Crystal record: AuRhF4 (Cmmm)

AuRhF4 was built from AgRhF4 (Cmmm; itself a constructed crystal) by replacing Ag by Au.

The geometry is from r2SCAN+D3(BJ) (our DFT code, 500 eV cutoff) under symmetry constraints. Values from the hybrid HSE06+D3(BJ) (our DFT code), rVV10 (our DFT code) and the machine-learned potential SevenNet-l3i5+D3(BJ) follow a separate relaxation.

Computing times, on virtual CPUs of a shared Intel Xeon server
Method | k-points | One run
r2SCAN+D3(BJ) (our DFT code) | 7×7×11 | 2.4 min on 1 CPU
rVV10 (our DFT code) | 7×7×11 | 1.8 min on 1 CPU
r2SCAN+D3(BJ)-ATM (our DFT code) | 7×7×11 | 82 s on 1 CPU
PBEsol0 (our DFT code) | 4×4×6 | 2.4 min on 1 CPU
HSE06+D3(BJ) (our DFT code) | 7×7×10 | 1.7 min on 6 CPUs
HSE06+D3(BJ) (VASP) | 4×4×6 | not given
SevenNet-l3i5+D3(BJ) | n/a | under 1 s on 1 CPU
One run is the wall time to compute the 6-atom cell from scratch, at fixed geometry with those k-points, plus any analysis of its bands, orbitals and charges, which differs between methods.

A machine-learned potential finds that this structure, once disturbed, distorts and gains at least 105 meV per atom. HSE06+D3(BJ) (our DFT code): In tests on layered crystals, this functional made a layer's own lattice about 1% too small, and put the layers about 3% too close.

data_AuRhF4
_symmetry_space_group_name_H-M 'Cmmm'
_symmetry_Int_Tables_number 65
_cell_length_a 7.638
_cell_length_b 7.895
_cell_length_c 3.028
_cell_angle_alpha 90
_cell_angle_beta 90
_cell_angle_gamma 90
loop_
_atom_site_label
_atom_site_fract_x
_atom_site_fract_y
_atom_site_fract_z
F1 0.241 0 0.5
F2 0 0.3344 0
Rh1 0 0.5 0.5
Au1 0 0 0

Rh has 6 F at 1.98 to 2.00 Å.

At 0 K, r2SCAN+D3(BJ) finds it unstable, with imaginary vibration at the zone centre (down to 106i cm⁻¹).

Property | r2SCAN+D3(BJ) | HSE06+D3(BJ) | rVV10 | SevenNet-l3i5+D3(BJ)
Band gap (eV) | 0.32 | 1.80 | 0.00 | n/a
Formation energy (eV/atom) | −1.218 | −1.130 | −1.165 | −1.048
Volume per atom (Å³) | 15.22 | 15.49 | 15.64 | 16.28
Harmonic-mean electron mass (m_e) | 0.724 | 0.703 | n/a | n/a
Highest TO phonon at Γ (cm⁻¹) | 515 | 545 | 472 | 474

In r2SCAN+D3(BJ) the valence edge is mainly Au d and F p; the conduction edge is mainly Au s and Rh d. The hybrid PBEsol0 in our DFT code disagrees on the band gap, giving 2.37 eV.